Relaxed structures: I41/amd ZrSiO4(100) on R-3m CuInO2(01-12)

1 cell of ZrSiO4(100) on 2 of CuInO2(01-12), with [001] along [01-1-1]; the film is strained by +1.7% and −0.1% in the plane and −0.4% along its normal. The learned potential PET-MAD placed the film on the substrate, for up to three pairs of terminations. DFT then relaxed up to 6 Å on each side of the interface, with the rest of the substrate held and the rest of the film rigid, and the same atoms of each slab alone.

The strained slab of I41/amd ZrSiO4(100) alone (48 O, 12 Si and 12 Zr atoms), relaxed in r2SCAN+rVV10:
72
Lattice="0 6.0915 0 -6.5986 0 0 0 0 32" pbc="T T F"
O -2.761 1.009 6.631
O -6.06 1.982 6.631
Si -6.06 0.757 7.679
Si -2.761 2.235 7.679
O -3.949 3.383 7.66
O -1.573 3.383 7.661
O -4.872 5.7 7.661
O -0.65 5.7 7.662
Zr -6.06 3.694 7.827
Zr -2.761 5.389 7.827
O -2.762 1.239 9.019
O -6.059 1.753 9.019
O -6.06 4.188 9.855
O -2.761 4.895 9.855
O -4.839 0.284 11.069
O -0.681 0.286 11.067
Zr -2.76 0.753 11.068
Zr -6.06 2.24 11.068
O -3.981 2.708 11.07
O -1.54 2.706 11.067
Si -2.76 3.787 11.065
Si -6.061 5.297 11.065
O -6.064 4.219 12.281
O -2.755 4.865 12.28
O -2.761 1.172 13.14
O -6.06 1.821 13.14
Si -6.061 0.734 14.355
Si -2.759 2.259 14.355
O -3.974 3.343 14.354
O -1.543 3.345 14.357
Zr -6.059 3.779 14.356
Zr -2.763 5.303 14.356
O -4.847 5.742 14.353
O -0.679 5.738 14.358
O -2.765 1.173 15.571
O -6.054 1.82 15.57
O -6.061 4.218 16.43
O -2.761 4.866 16.43
O -4.842 0.299 17.647
O -0.674 0.297 17.645
Zr -2.76 0.734 17.646
Zr -6.062 2.257 17.646
O -3.978 2.692 17.648
O -1.547 2.697 17.643
Si -2.762 3.78 17.645
Si -6.058 5.304 17.645
O -6.064 4.219 18.86
O -2.755 4.865 18.86
O -2.761 1.172 19.721
O -6.06 1.821 19.721
Si -6.06 0.741 20.935
Si -2.761 2.25 20.936
O -3.98 3.332 20.93
O -1.542 3.331 20.931
Zr -6.06 3.799 20.936
Zr -2.761 5.283 20.934
O -4.842 5.752 20.929
O -0.681 5.753 20.933
O -2.763 1.144 22.146
O -6.061 1.848 22.145
O -6.059 4.282 22.982
O -2.764 4.801 22.983
Zr -2.761 0.64 24.171
Zr -6.061 2.345 24.172
O -4.87 0.335 24.345
O -0.652 0.336 24.345
O -3.952 2.655 24.344
O -1.572 2.655 24.34
Si -2.761 3.802 24.326
Si -6.061 5.278 24.328
O -6.062 4.057 25.375
O -2.76 5.022 25.374
